Relaxed crystal structures

La3AuN (Pnma), relaxed in r2SCAN:
{"group": "Pnma", "cell": {"a": 7.276, "b": 10.115, "c": 6.984}, "sites": [["La", "4c", 0.0245, 0.25, 0.0972], ["La", "8d", 0.2111, 0.0481, 0.7051], ["Au", "4c", 0.4417, 0.25, 0.9713], ["N", "4a", 0, 0, 0]]}

La3AgN (Pnma), relaxed in r2SCAN:
{"group": "Pnma", "cell": {"a": 7.275, "b": 10.139, "c": 7.084}, "sites": [["La", "4c", 0.0201, 0.25, 0.0901], ["La", "8d", 0.2219, 0.0445, 0.7133], ["Ag", "4c", 0.4606, 0.25, 0.9809], ["N", "4a", 0, 0, 0]]}

Ba3BiN (P63/mmc), relaxed in r2SCANh:
{"group": "P6_3/mmc", "cell": {"a": 7.686, "c": 6.708}, "sites": [["Ba", "6h", 0.8428, 0.6856, 0.25], ["Bi", "2c", "1/3", "2/3", 0.25], ["N", "2a", 0, 0, 0]]}

Ba3SnN (P63/mmc), relaxed in r2SCAN:
{"group": "P6_3/mmc", "cell": {"a": 7.719, "c": 6.711}, "sites": [["Ba", "6h", 0.8431, 0.6862, 0.25], ["Sn", "2c", "1/3", "2/3", 0.25], ["N", "2a", 0, 0, 0]]}

Ba3SnN (P4/mmm), relaxed in r2SCAN:
{"group": "P4/mmm", "cell": {"a": 5.66, "c": 5.304}, "sites": [["Ba", "1a", 0, 0, 0], ["Ba", "2e", 0, 0.5, 0.5], ["Sn", "1c", 0.5, 0.5, 0], ["N", "1b", 0, 0, 0.5]]}

Ba3SnN (P4/mmm), no spin, relaxed in r2SCAN:
{"group": "P4/mmm", "cell": {"a": 5.637, "c": 5.332}, "sites": [["Ba", "1a", 0, 0, 0], ["Ba", "2e", 0, 0.5, 0.5], ["Sn", "1c", 0.5, 0.5, 0], ["N", "1b", 0, 0, 0.5]]}

Sc3AuN (Imma), relaxed in r2SCAN:
{"group": "Imma", "cell": {"a": 6.224, "b": 8.709, "c": 6.215}, "sites": [["Sc", "4e", 0, 0.25, 0.0696], ["Sc", "8g", 0.25, 0.5362, 0.25], ["Au", "4e", 0, 0.25, 0.5067], ["N", "4a", 0, 0, 0]]}

Sc3AgN (Imma), relaxed in r2SCAN:
{"group": "Imma", "cell": {"a": 6.284, "b": 8.738, "c": 6.244}, "sites": [["Sc", "4e", 0, 0.25, 0.0668], ["Sc", "8g", 0.25, 0.5345, 0.25], ["Ag", "4e", 0, 0.25, 0.5049], ["N", "4a", 0, 0, 0]]}
